Relaxed surfaces of Zr9S2 (I41/amd)

Miller indices refer to the conventional cell with roughly a = 9.8 Å, c = 19.2 Å. A slab's termination, or an adsorbate's site, needn't be the most stable one. Unless it was free, the lattice is the bulk crystal's, which may come from another functional.

A (001) slab (16 S and 72 Zr atoms), relaxed in r2SCAN with the first 44 atoms held:
88
Lattice="9.8145 0 0 0 9.8145 0 0 0 33.5047" pbc="T T F"
Zr 0 0.767 12.304
Zr 0 4.14 12.304
Zr 1.434 7.361 12.675
Zr 8.381 7.361 12.675
Zr 4.907 7.361 13.483
Zr 3.155 0 13.653
Zr 6.659 0 13.653
Zr 3.155 4.907 13.653
Zr 6.659 4.907 13.653
Zr 4.907 2.454 13.823
Zr 1.434 2.454 14.631
Zr 8.381 2.454 14.631
Zr 0 5.674 15.002
Zr 0 9.047 15.002
Zr 2.748 7.361 15.712
Zr 7.066 7.361 15.712
S 2.237 0.217 16.055
S 7.578 0.217 16.055
S 2.237 4.69 16.055
S 7.578 4.69 16.055
Zr 4.907 5.202 16.397
Zr 4.907 9.52 16.397
Zr 3.221 2.454 17.107
Zr 6.594 2.454 17.107
Zr 0 1.02 17.479
Zr 0 3.887 17.479
Zr 0 7.361 18.287
Zr 2.454 5.609 18.457
Zr 7.361 5.609 18.457
Zr 2.454 9.113 18.457
Zr 7.361 9.113 18.457
Zr 4.907 7.361 18.627
Zr 4.907 1.02 19.435
Zr 4.907 3.887 19.435
Zr 1.687 2.454 19.806
Zr 8.128 2.454 19.806
Zr 0 5.202 20.516
Zr 0 9.52 20.516
S 2.671 0.217 20.858
S 7.144 0.217 20.858
S 2.671 4.69 20.858
S 7.144 4.69 20.858
Zr 2.159 7.361 21.201
Zr 7.655 7.361 21.201
Zr 1.897 7.361 7.664
Zr 7.917 7.361 7.664
Zr 4.907 5.824 8.023
Zr 4.907 8.898 8.023
Zr 2.433 0.499 8.782
Zr 7.382 0.499 8.782
Zr 4.907 2.454 8.788
Zr 2.433 4.408 8.782
Zr 7.382 4.408 8.782
Zr 0 2.454 9.49
Zr 0 5.962 9.847
Zr 0 8.76 9.847
Zr 3.268 7.361 10.204
Zr 6.546 7.361 10.204
Zr 4.907 0.307 10.923
Zr 4.907 4.601 10.923
S 2.249 5.121 11.255
S 7.565 5.121 11.255
S 2.249 9.601 11.255
S 7.565 9.601 11.255
Zr 2.696 2.454 11.508
Zr 7.118 2.454 11.508
Zr 4.907 5.725 22.072
Zr 4.907 8.996 22.072
Zr 3.5 2.454 22.382
Zr 6.315 2.454 22.382
Zr 1.812 0.038 23.233
Zr 8.002 0.038 23.233
Zr 0 2.454 23.165
Zr 1.812 4.87 23.233
Zr 8.002 4.87 23.233
Zr 0 7.361 23.382
Zr 3.235 7.361 24.419
Zr 6.579 7.361 24.419
Zr 4.907 0.656 24.683
Zr 4.907 4.251 24.683
Zr 2.168 2.454 25.238
Zr 7.647 2.454 25.238
Zr 0 5.301 25.645
Zr 0 9.42 25.645
S 2.598 5.011 25.786
S 7.217 5.011 25.786
S 2.598 9.711 25.786
S 7.217 9.711 25.786

A (001) slab (16 S and 72 Zr atoms), relaxed in r2SCAN with the first 50 atoms held:
88
Lattice="9.8145 0 0 0 9.8145 0 0 0 34.2149" pbc="T T F"
Zr 2.748 7.361 12.304
Zr 7.066 7.361 12.304
S 2.237 0.217 12.646
S 7.578 0.217 12.646
S 2.237 4.69 12.646
S 7.578 4.69 12.646
Zr 4.907 5.202 12.989
Zr 4.907 9.52 12.989
Zr 3.221 2.454 13.699
Zr 6.594 2.454 13.699
Zr 0 1.02 14.07
Zr 0 3.887 14.07
Zr 0 7.361 14.878
Zr 2.454 5.609 15.048
Zr 7.361 5.609 15.048
Zr 2.454 9.113 15.048
Zr 7.361 9.113 15.048
Zr 4.907 7.361 15.218
Zr 4.907 1.02 16.026
Zr 4.907 3.887 16.026
Zr 1.687 2.454 16.397
Zr 8.128 2.454 16.397
Zr 0 5.202 17.107
Zr 0 9.52 17.107
S 2.671 0.217 17.45
S 7.144 0.217 17.45
S 2.671 4.69 17.45
S 7.144 4.69 17.45
Zr 2.159 7.361 17.792
Zr 7.655 7.361 17.792
Zr 4.907 5.674 18.503
Zr 4.907 9.047 18.503
Zr 3.474 2.454 18.874
Zr 6.341 2.454 18.874
Zr 0 2.454 19.682
Zr 1.752 0 19.852
Zr 8.062 0 19.852
Zr 1.752 4.907 19.852
Zr 8.062 4.907 19.852
Zr 0 7.361 20.022
Zr 3.474 7.361 20.83
Zr 6.341 7.361 20.83
Zr 4.907 0.767 21.201
Zr 4.907 4.14 21.201
Zr 2.159 2.454 21.911
Zr 7.655 2.454 21.911
S 2.671 5.124 22.254
S 7.144 5.124 22.254
S 2.671 9.597 22.254
S 7.144 9.597 22.254
S 2.283 9.779 7.716
S 7.531 9.779 7.716
S 2.215 5.072 7.813
S 7.6 5.072 7.813
Zr 4.907 0.104 7.887
Zr 2.718 2.513 8.294
Zr 7.097 2.513 8.294
Zr 0 0.727 8.885
Zr 0 4.232 8.927
Zr 1.546 7.373 9.125
Zr 8.268 7.373 9.125
Zr 3.138 4.924 10.206
Zr 6.676 4.924 10.206
Zr 3.047 0.01 10.254
Zr 6.768 0.01 10.254
Zr 4.907 7.462 10.306
Zr 4.907 2.316 10.354
Zr 1.452 2.499 11.172
Zr 8.362 2.499 11.172
Zr 0 5.729 11.468
Zr 0 8.999 11.474
Zr 0 0.227 22.557
Zr 0 4.674 22.571
Zr 1.7 7.362 23.421
Zr 8.115 7.362 23.421
Zr 4.907 5.918 23.62
Zr 4.907 8.775 23.643
Zr 4.907 2.485 24.159
Zr 0 2.356 24.616
Zr 2.461 0.517 24.721
Zr 7.354 0.517 24.721
Zr 2.405 4.28 24.707
Zr 7.409 4.28 24.707
Zr 0 5.844 25.537
Zr 0 9.031 25.533
Zr 3.261 7.134 25.897
Zr 6.553 7.134 25.897
Zr 4.907 4.599 26.261

A (101) slab (16 S and 72 Zr atoms), relaxed in r2SCAN with the first 44 atoms held:
88
Lattice="9.8145 0 0 -4.9072 10.7881 0 0 0 32.0831" pbc="T T F"
Zr 2.454 2.816 11.783
Zr -2.454 6.944 12.7
Zr -2.454 10.637 12.692
Zr 7.361 0.151 12.847
Zr 7.361 3.844 12.839
Zr 0.701 5.394 12.769
Zr 4.206 5.394 12.769
Zr 2.454 7.972 13.755
Zr 0.295 2.444 14.018
Zr 4.613 2.444 14.018
S -0.217 7.434 14.055
S 5.124 7.434 14.055
Zr 0 9.991 14.33
Zr 4.907 9.991 14.33
Zr 2.454 4.429 15.032
Zr -1.02 5.149 15.399
Zr 5.927 5.149 15.399
Zr -2.454 8.337 15.418
Zr 2.454 0.852 15.629
Zr 7.361 2.309 15.843
S -0.217 0.924 16.24
S 5.124 0.924 16.24
Zr 2.454 10.079 16.308
Zr 0.767 7.354 16.526
Zr 4.14 7.354 16.526
Zr 0.701 3.162 17.14
Zr 4.206 3.162 17.14
Zr -4.14 9.757 17.753
Zr -0.767 9.757 17.753
S -0.217 5.4 18.039
S 5.124 5.4 18.039
Zr -2.454 7.033 17.971
Zr 7.361 4.015 18.436
Zr 2.454 5.472 18.65
Zr 5.927 1.175 18.88
Zr 8.794 1.175 18.88
Zr 2.454 8.775 18.861
Zr 2.454 1.894 19.247
Zr 0 7.121 19.949
Zr 4.907 7.121 19.949
S 0.217 9.678 20.224
S 4.69 9.678 20.224
Zr 0.295 3.88 20.261
Zr 4.613 3.88 20.261
S -0.239 5.326 7.575
S 5.147 5.326 7.575
Zr 7.361 4.064 7.724
Zr 5.815 1.099 7.95
Zr 8.907 1.099 7.95
Zr 0.742 7.515 8.393
Zr 4.165 7.515 8.393
Zr 0.657 3.321 9.009
Zr 4.25 3.321 9.009
Zr 2.454 0.779 9.058
S -0.176 9.802 9.2
S 5.083 9.802 9.2
Zr 2.454 9.883 9.874
Zr -2.454 8.607 10.064
Zr 7.361 2.452 10.16
Zr -0.967 5.624 10.203
Zr 5.874 5.624 10.203
Zr 2.454 6.344 10.515
Zr 0.055 0.772 11.109
Zr 4.852 0.772 11.109
S -0.201 3.343 11.487
S 5.109 3.343 11.487
Zr 0.299 8.332 11.499
Zr 4.608 8.332 11.499
Zr -2.454 9.123 20.524
Zr 7.361 2.383 21.439
Zr -2.454 6.014 21.355
Zr 0.666 0.922 21.539
Zr 4.242 0.922 21.539
Zr 2.454 6.583 21.598
Zr 2.454 10.183 21.573
Zr 2.454 3.431 22.387
Zr -0.208 8.701 22.737
Zr 5.116 8.701 22.737
S -0.122 3.032 22.925
S 5.029 3.032 22.925
Zr 0.132 5.709 23.122
Zr 4.776 5.709 23.122
Zr -2.454 10.394 23.517
Zr 7.361 4.041 23.735
Zr 5.908 0.62 23.965
Zr 8.814 0.62 23.965
Zr -2.454 7.077 24.143
Zr 2.454 8.556 24.14

A (103) slab (16 S and 72 Zr atoms), relaxed in r2SCAN with the first 34 atoms held:
88
Lattice="9.8145 0 0 -4.9072 17.5793 0 0 0 26.0124" pbc="T T F"
Zr -2.454 16.561 11.035
S -0.217 9.577 11.113
S 5.124 9.577 11.113
Zr 0.767 7.129 11.454
Zr 4.14 7.129 11.454
Zr -2.454 10.977 11.457
Zr 2.454 13.22 11.808
Zr 7.361 5.726 11.927
Zr 0 3.75 12.049
Zr 4.907 3.75 12.049
Zr -1.02 13.661 12.484
Zr 5.927 13.661 12.484
S -0.217 16.312 12.454
S 5.124 16.312 12.454
Zr 2.454 16.928 12.462
Zr 2.454 2.189 12.864
Zr 0.701 11.072 13.006
Zr 4.206 11.072 13.006
Zr 7.361 2.375 13.149
Zr -1.02 8.483 13.528
Zr 5.927 8.483 13.528
Zr 2.454 5.216 13.551
S -0.217 5.831 13.558
S 5.124 5.831 13.558
Zr 0 0.815 13.964
Zr 4.907 0.815 13.964
Zr -2.454 16.418 14.086
Zr 2.454 8.924 14.205
Zr -2.454 11.167 14.555
Zr 0.767 15.015 14.558
Zr 4.14 15.015 14.558
S -0.217 12.566 14.899
S 5.124 12.566 14.899
Zr 7.361 5.583 14.977
Zr 5.625 1.698 7.729
Zr 9.097 1.698 7.729
Zr 2.454 10.285 7.836
S -0.191 13.926 8.174
S 5.098 13.926 8.174
Zr -4.117 16.615 8.322
Zr -0.79 16.615 8.322
Zr 2.454 13.542 8.382
Zr 2.454 7.306 8.736
Zr -0.001 8.832 8.688
Zr 4.908 8.832 8.688
Zr 2.454 17.23 8.906
Zr -0.712 5.674 9.283
Zr 5.619 5.674 9.283
Zr 2.454 1.603 9.358
S 0.212 3.225 9.52
S 4.695 3.225 9.52
Zr -2.454 13.868 9.584
Zr 0.247 11.937 9.853
Zr 4.661 11.937 9.853
Zr 7.361 2.949 10.07
Zr 2.454 4.679 10.353
Zr 7.361 8.136 10.443
Zr 0.652 15.13 10.371
Zr 4.256 15.13 10.371
Zr 2.454 9.795 10.633
Zr 5.177 0.793 10.707
Zr 9.545 0.793 10.707
Zr 0.297 3.726 15.289
Zr 4.61 3.726 15.289
Zr 2.454 12.321 15.376
Zr -2.454 13.994 15.568
Zr 2.454 17.467 15.646
Zr 0.638 6.998 15.67
Zr 4.269 6.998 15.67
Zr 2.454 1.445 15.928
Zr 0.213 10.193 16.14
Zr 4.695 10.193 16.14
Zr 7.361 2.924 16.414
S -0.209 1.352 16.54
S 5.116 1.352 16.54
Zr 7.361 8.179 16.484
Zr -4.228 16.463 16.709
Zr -0.68 16.463 16.709
Zr 2.454 4.96 16.768
Zr 0 13.307 17.319
Zr 4.907 13.307 17.319
Zr 2.454 14.827 17.262
Zr -0.96 5.557 17.643
Zr 5.868 5.557 17.643
Zr 2.454 8.717 17.564
S -0.175 8.208 17.859
S 5.082 8.208 17.859
Zr 2.454 11.843 18.176

A (112) slab (16 S and 72 Zr atoms), relaxed in r2SCAN:
88
Lattice="11.8518 0 0 0 13.8797 0 0 0 26.9521" pbc="T T F"
S 8.843 8.545 7.698
Zr 10.318 6.384 7.784
S 2.648 5.159 8.166
Zr 1.098 7.278 8.302
Zr 5.112 5.493 8.931
Zr 10.985 1.421 8.957
Zr 0.396 4.203 9.117
Zr 6.282 2.807 9.189
Zr 4.735 8.673 9.338
Zr 7.544 10.066 9.307
Zr 1.75 10.554 9.308
Zr 11.041 12.178 9.322
Zr 10.6 9.117 9.501
Zr 9.058 3.961 9.591
Zr 2.049 13.784 9.583
Zr 3.163 3.052 9.653
Zr 8.039 7.02 9.663
Zr 4.546 11.54 9.659
Zr 8.601 0.721 10.507
S 6.858 12.435 10.51
Zr 5.12 0.781 10.72
S 0.911 2.13 10.681
S 6.828 4.866 10.722
Zr 10.993 6.231 10.736
Zr 2.709 6.301 10.664
S 0.937 8.327 10.698
Zr 9.125 11.678 11.549
Zr 5.665 7.158 11.681
Zr 3.141 9.216 11.741
Zr 11.641 13.766 11.698
Zr 10.55 2.945 11.914
Zr 4.636 4.091 11.987
Zr 0.275 10.605 12.027
Zr 3.036 12.216 12.043
Zr 8.901 8.687 12.071
Zr 6.214 10.263 12.053
Zr 7.417 2.718 12.281
Zr 2.592 1.301 12.444
Zr 1.478 4.216 12.389
Zr 8.476 5.66 12.535
Zr 6.397 13.344 13.07
S 4.989 1.749 13.229
Zr 0.46 7.5 13.208
S 10.918 5.218 13.3
Zr 9.19 0.56 13.744
S 4.661 8.689 13.724
S 10.584 12.157 13.652
Zr 3.253 6.404 13.882
Zr 1.174 12.6 14.417
Zr 7.058 8.241 14.508
Zr 8.172 11.156 14.564
Zr 2.233 9.658 14.671
Zr 0.75 1.747 14.881
Zr 3.436 3.323 14.899
Zr 9.375 3.665 14.925
Zr 6.614 5.276 14.909
Zr 10.952 9.885 15.038
Zr 5.014 11.031 14.965
Zr 6.51 2.276 15.211
Zr 3.985 0.218 15.271
Zr 9.861 6.826 15.255
Zr 0.525 4.738 15.403
Zr 4.531 7.721 16.232
S 2.822 11.806 16.23
Zr 10.51 13.171 16.216
S 8.713 1.387 16.254
S 8.739 9.07 16.271
Zr 6.942 13.241 16.288
S 2.792 5.495 16.443
Zr 1.049 7.661 16.445
Zr 1.611 0.08 17.289
Zr 5.104 4.6 17.293
Zr 6.487 9.992 17.299
Zr 7.602 6.844 17.369
Zr 0.592 10.901 17.361
Zr 10.902 2.177 17.451
Zr 4.916 1.733 17.614
Zr 2.107 3.126 17.645
Zr 7.9 3.614 17.644
Zr 10.461 5.239 17.63
Zr 3.368 9.747 17.763
Zr 9.254 11.143 17.835
Zr 10.517 8.361 17.996
Zr 4.538 12.433 18.021
Zr 8.553 0.339 18.65
S 7.002 12.099 18.786
Zr 11.184 13.323 19.168
S 0.807 1.606 19.254

A (100) slab (24 S and 108 Zr atoms), relaxed in r2SCAN with the first 50 atoms held:
132
Lattice="9.8145 0 0 0 19.2149 0 0 0 29.4686" pbc="T T F"
Zr 7.361 8.629 12.154
Zr 2.454 10.586 12.154
Zr 7.361 3.455 12.407
Zr 2.454 15.76 12.407
Zr 0 0 12.473
Zr 4.907 0 12.473
Zr 2.454 2.059 12.88
Zr 7.361 17.156 12.88
S 5.124 7.206 12.957
S 9.597 7.206 12.957
S 0.217 12.009 12.957
S 4.69 12.009 12.957
Zr 0.701 4.804 13.174
Zr 4.206 4.804 13.174
Zr 5.609 14.411 13.174
Zr 9.113 14.411 13.174
S 5.124 2.402 13.391
S 9.597 2.402 13.391
S 0.217 16.813 13.391
S 4.69 16.813 13.391
Zr 2.454 7.548 13.469
Zr 7.361 11.667 13.469
Zr 7.361 6.153 13.941
Zr 0 9.607 13.876
Zr 4.907 9.607 13.876
Zr 2.454 13.062 13.941
Zr 7.361 0.978 14.194
Zr 2.454 18.237 14.194
Zr 0.767 1.349 15.628
Zr 4.14 1.349 15.628
Zr 5.927 3.826 15.628
Zr 8.794 3.826 15.628
Zr 2.454 4.634 15.628
Zr 0.295 6.863 15.628
Zr 4.613 6.863 15.628
Zr 7.361 9.437 15.628
Zr 2.454 9.777 15.628
Zr 5.202 12.352 15.628
Zr 9.52 12.352 15.628
Zr 7.361 14.581 15.628
Zr 1.02 15.389 15.628
Zr 3.887 15.389 15.628
Zr 5.674 17.866 15.628
Zr 9.047 17.866 15.628
Zr 7.361 0.978 17.061
Zr 2.454 18.237 17.061
Zr 7.361 6.153 17.314
Zr 2.454 13.062 17.314
Zr 0 9.607 17.38
Zr 4.907 9.607 17.38
Zr 0 9.607 7.723
Zr 4.907 9.607 7.723
Zr 7.361 5.979 7.849
Zr 2.454 13.236 7.849
S 4.975 2.34 8.093
S 9.746 2.34 8.093
S 0.068 16.875 8.093
S 4.839 16.875 8.093
Zr 0.673 4.742 8.245
Zr 4.235 4.742 8.245
Zr 5.58 14.473 8.245
Zr 9.142 14.473 8.245
Zr 2.454 7.52 8.265
Zr 7.361 11.695 8.265
S 5.134 7.189 8.405
S 9.588 7.189 8.405
S 0.227 12.026 8.405
S 4.681 12.026 8.405
Zr 2.454 2.151 8.716
Zr 7.361 17.064 8.716
Zr 0 0 9.032
Zr 4.907 0 9.032
Zr 7.361 3.277 8.998
Zr 2.454 15.938 8.998
Zr 7.361 8.619 9.29
Zr 2.454 10.596 9.29
Zr 2.454 5.008 10.633
Zr 7.361 14.207 10.633
Zr 0.263 2.747 10.742
Zr 4.644 2.747 10.742
Zr 5.913 5.712 10.685
Zr 8.808 5.712 10.685
Zr 0.733 8.305 10.709
Zr 4.175 8.305 10.709
Zr 5.64 10.909 10.709
Zr 9.082 10.909 10.709
Zr 1.006 13.503 10.685
Zr 3.901 13.503 10.685
Zr 5.17 16.468 10.742
Zr 9.552 16.468 10.742
Zr 7.361 0.164 10.793
Zr 2.454 19.051 10.793
S 5.162 2.38 17.822
S 9.56 2.38 17.822
Zr 2.454 7.513 17.846
Zr 7.361 11.702 17.846
S 0.254 16.835 17.822
S 4.653 16.835 17.822
Zr 0.655 4.776 18.127
Zr 4.252 4.776 18.127
Zr 5.562 14.439 18.127
Zr 9.159 14.439 18.127
Zr 2.454 2.08 18.319
S 5.132 7.205 18.282
S 9.59 7.205 18.282
S 0.224 12.01 18.282
S 4.683 12.01 18.282
Zr 7.361 17.135 18.319
Zr 0 0 18.794
Zr 4.907 0 18.794
Zr 7.361 3.515 18.832
Zr 2.454 15.7 18.832
Zr 7.361 8.616 19.122
Zr 2.454 10.599 19.122
Zr 5.915 5.79 20.429
Zr 8.806 5.79 20.429
Zr 1.008 13.425 20.429
Zr 3.899 13.425 20.429
Zr 2.454 0.045 20.495
Zr 0.226 2.572 20.458
Zr 4.681 2.572 20.458
Zr 2.454 4.63 20.452
Zr 0.71 8.36 20.457
Zr 4.197 8.36 20.457
Zr 5.618 10.854 20.457
Zr 9.104 10.854 20.457
Zr 7.361 14.585 20.452
Zr 5.133 16.643 20.458
Zr 9.589 16.643 20.458
Zr 7.361 19.17 20.495
Zr 7.361 8.349 21.854
Zr 2.454 10.866 21.854

A (213) slab (24 S and 108 Zr atoms), relaxed in r2SCAN with the first 52 atoms held:
132
Lattice="11.8518 0 0 4.0637 21.5663 0 0 0 26.6507" pbc="T T F"
Zr 12.092 14.605 11.175
Zr 7.08 5.366 11.313
Zr 3.823 6.962 11.258
Zr 11.401 20.951 11.413
S 10.921 12.162 11.589
Zr 11.537 17.657 11.584
Zr 14.609 16.549 11.734
Zr 5.611 18.059 11.693
S 8.709 1.61 11.91
Zr 3.247 13.44 11.922
Zr 6.743 13.433 11.945
Zr 14.762 19.55 12.026
Zr 2.808 9.939 12.262
Zr 6.651 8.158 12.381
Zr 8.683 18.941 12.381
Zr 11.126 0.934 12.51
Zr 10.441 6.267 12.547
Zr 8.734 10.986 12.545
S 4.995 15.512 12.494
Zr 11.481 9.655 12.627
S 2.783 4.96 12.815
Zr 6.166 20.902 12.877
Zr 5.555 11.048 13.003
Zr 6.296 2.352 13.051
S 9.069 8.439 13.239
Zr 9.749 14.063 13.177
Zr 12.222 3.744 13.427
Zr 3.118 2.413 13.509
Zr 1.411 7.132 13.507
Zr 12.577 12.465 13.545
S 10.921 19.454 13.56
Zr 5.2 5.241 13.673
Zr 7.232 16.025 13.673
Zr 9.044 3.46 13.792
Zr 13.006 15.415 14.028
S 3.143 11.789 14.145
Zr 9.173 21.532 14.109
Zr 12.668 21.526 14.132
Zr 13.158 18.417 14.32
Zr 10.304 16.907 14.361
S 0.931 1.237 14.465
Zr 4.378 17.309 14.47
Zr 4.515 14.014 14.641
Zr 4.772 8.034 14.741
Zr 8.029 6.437 14.796
Zr 7.08 18.765 14.933
Zr 15.675 20.361 14.879
Zr 7.337 12.784 15.034
S 6.857 3.995 15.21
Zr 7.473 9.49 15.205
Zr 13.399 9.892 15.314
Zr 10.545 8.382 15.355
Zr 0.35 0.893 7.515
Zr 9.229 2.717 7.815
S 14.847 20.198 7.953
Zr 11.758 4.012 8.123
Zr 2.675 3.052 8.235
Zr 5.772 4.682 8.271
Zr 7.349 21.355 8.335
Zr 6.776 0.089 8.458
Zr 3.114 6.076 8.593
S 4.98 2.02 8.776
Zr 8.631 5.409 8.805
Zr 10.666 16.421 8.825
Zr 3.197 9.215 9.019
Zr 3.845 17.698 8.99
Zr 7.063 17.862 9.009
Zr 14.474 14.426 9.125
S 6.727 13.005 9.233
Zr 6.172 7.558 9.256
Zr 12.9 19.197 9.359
Zr 9.653 19.22 9.544
Zr 9.844 0.61 9.6
Zr 10.403 10.516 9.607
S 13.11 16.573 9.611
S 10.923 6.077 9.874
Zr 4.47 11.853 9.888
Zr 5.433 15.239 9.909
Zr 4.761 20.518 9.876
Zr 7.243 2.588 10.002
Zr 9.183 13.333 9.996
Zr 7.233 10.587 10.079
Zr 1.022 1.957 10.333
Zr 13.157 11.546 10.289
Zr 12.673 8.14 10.387
Zr 9.206 8.17 10.588
S 7.172 19.955 10.553
Zr 1.306 4.991 10.677
Zr 10.223 3.582 10.783
Zr 4.349 3.85 10.803
S 4.991 9.422 10.854
Zr 4.521 0.584 10.984
Zr 8.806 16.188 11.061
Zr 2.689 5.294 15.538
S 8.737 15.009 15.486
Zr 10.991 5.307 15.607
Zr 10.696 11.451 15.624
Zr 10.528 1.818 15.799
Zr 2.69 0.023 16.067
Zr 7.364 1.515 16.142
Zr 4.61 2.831 16.069
S 12.751 7.309 16.098
Zr 4.574 10.783 16.061
Zr 10.479 19.715 16.142
Zr 11.146 14.417 16.181
Zr 13.947 12.847 16.428
S 14.671 18.393 16.433
Zr 1.442 2.912 16.543
Zr 6.271 15.729 16.519
Zr 5.668 5.856 16.745
Zr 3.047 15.774 16.733
S 5.134 0.371 16.812
Zr 13.282 20.52 16.929
Zr 8.839 17.095 17.019
Zr 12.05 17.237 17.043
Zr 8.604 4.127 17.1
Zr 5.267 18.556 17.212
S 6.857 11.299 17.269
Zr 3.078 7.813 17.438
Zr 8.907 7.301 17.468
Zr 5.088 13.303 17.587
S 11.062 3.569 17.721
Zr 8.596 13.547 17.654
Zr 9.19 10.282 17.762
Zr 6.155 8.707 17.851
Zr 11.95 9.099 18.041
Zr 12.577 5.681 18.132
S 12.906 14.762 18.088
Zr 2.558 10.645 18.246
Zr 3.383 4.734 18.409
Zr 11.705 12.286 18.397
S 4.852 6.828 19.029

A (105) slab (24 S and 108 Zr atoms), relaxed in r2SCAN with the first 52 atoms held:
132
Lattice="9.8145 0 0 -4.9072 26.3501 0 0 0 27.053" pbc="T T F"
Zr 7.361 10.95 11.349
Zr 1.02 23.176 11.721
Zr 3.887 23.176 11.721
Zr -4.206 25.817 11.737
Zr -0.701 25.817 11.737
Zr 5.927 2.108 11.753
Zr 8.794 2.108 11.753
Zr 2.454 14.333 12.125
S -0.217 4.71 12.264
S 5.124 4.71 12.264
Zr 2.454 5.311 12.396
Zr -0.295 18.212 12.504
Zr 5.202 18.212 12.504
Zr 2.454 20.041 12.55
Zr -2.454 23.47 12.474
Zr -2.454 15.952 12.653
Zr 0 9.704 12.888
Zr 4.907 9.704 12.888
Zr -0.767 13.134 12.994
Zr 5.674 13.134 12.994
Zr 2.454 11.664 13.171
S 0.217 15.6 13.158
S 4.69 15.6 13.158
Zr 2.454 25.595 13.273
Zr 7.361 8.01 13.368
Zr -0.701 21.247 13.526
Zr 5.609 21.247 13.526
Zr 2.454 8.134 13.685
Zr 2.454 16.9 13.78
S 5.124 0.545 13.895
S 9.597 0.545 13.895
Zr 7.361 4.481 13.882
Zr 0.767 3.011 14.059
Zr 4.14 3.011 14.059
Zr 0 6.441 14.165
Zr 4.907 6.441 14.165
Zr 2.454 0.193 14.4
Zr 2.454 22.454 14.503
Zr -0.295 24.283 14.549
Zr 5.202 24.283 14.549
Zr -2.454 19.025 14.579
Zr 7.361 10.834 14.657
S 0.217 11.435 14.789
S 4.69 11.435 14.789
Zr 7.361 1.811 14.928
Zr 1.02 14.037 15.3
Zr 3.887 14.037 15.3
Zr -0.701 16.678 15.316
Zr 5.609 16.678 15.316
Zr 1.02 19.319 15.332
Zr 3.887 19.319 15.332
Zr 2.454 5.194 15.704
S -0.185 3.229 7.544
S 5.093 3.229 7.544
Zr 2.454 2.998 7.78
Zr -0.785 5.87 8.237
Zr 5.692 5.87 8.237
Zr 0.714 8.599 8.224
Zr 4.193 8.599 8.224
Zr 2.454 23.49 8.838
Zr 2.454 6.325 8.937
Zr 0.093 1.065 9.003
Zr 4.814 1.065 9.003
Zr 7.361 2.937 8.978
Zr -2.454 25.244 9.216
Zr 0.046 18.696 9.441
Zr 4.861 18.696 9.441
S 0.189 24.785 9.371
S 4.718 24.785 9.371
Zr -3.954 22.392 9.742
Zr -0.953 22.392 9.742
Zr 7.361 8.167 9.774
Zr -2.454 16.972 9.806
Zr 2.454 20.847 9.754
Zr 0.628 4.013 9.984
Zr 4.279 4.013 9.984
S -0.207 9.688 10.308
S 5.114 9.688 10.308
Zr -2.454 13.842 10.39
Zr 2.454 26.022 10.351
Zr 2.454 17.482 10.464
Zr 0.729 12.113 10.568
Zr 4.179 12.113 10.568
Zr 0 15.529 10.562
Zr 4.907 15.529 10.562
Zr 2.454 1.749 10.804
Zr 7.361 5.277 10.842
Zr 2.454 9.314 10.795
Zr 0.277 7.084 10.96
Zr 4.63 7.084 10.96
Zr -2.454 19.893 11.112
S 0.176 20.544 11.207
S 4.731 20.544 11.207
S 0.171 21.95 15.856
S 4.736 21.95 15.856
Zr -2.454 22.598 15.946
Zr -0.3 9.022 16.061
Zr 5.207 9.022 16.061
Zr 2.454 10.873 16.142
Zr 7.361 6.675 16.199
Zr -2.454 14.418 16.233
Zr -0.005 0.608 16.487
Zr 4.912 0.608 16.487
Zr -0.702 4.029 16.461
Zr 5.609 4.029 16.461
Zr 2.454 2.307 16.647
Zr 2.454 24.989 16.603
Zr 2.454 16.528 16.655
S 0.201 6.455 16.801
S 4.706 6.455 16.801
Zr 2.454 8.002 16.987
Zr -0.646 12.118 17.1
Zr 5.553 12.118 17.1
Zr -2.454 25.52 17.245
Zr -0.961 20.084 17.308
Zr 5.868 20.084 17.308
Zr 2.454 21.636 17.303
Zr 0.041 23.815 17.612
Zr 4.866 23.815 17.612
S 0.164 17.725 17.662
S 4.743 17.725 17.662
Zr 7.361 9.94 17.794
Zr -2.454 17.074 17.946
Zr -0.009 15.089 18.005
Zr 4.916 15.089 18.005
Zr 2.454 13.069 18.128
Zr 2.454 18.996 18.23
Zr 0.973 10.311 18.754
Zr 3.934 10.311 18.754
Zr -2.454 13.607 19.221
S 0.137 12.924 19.499
S 4.77 12.924 19.499
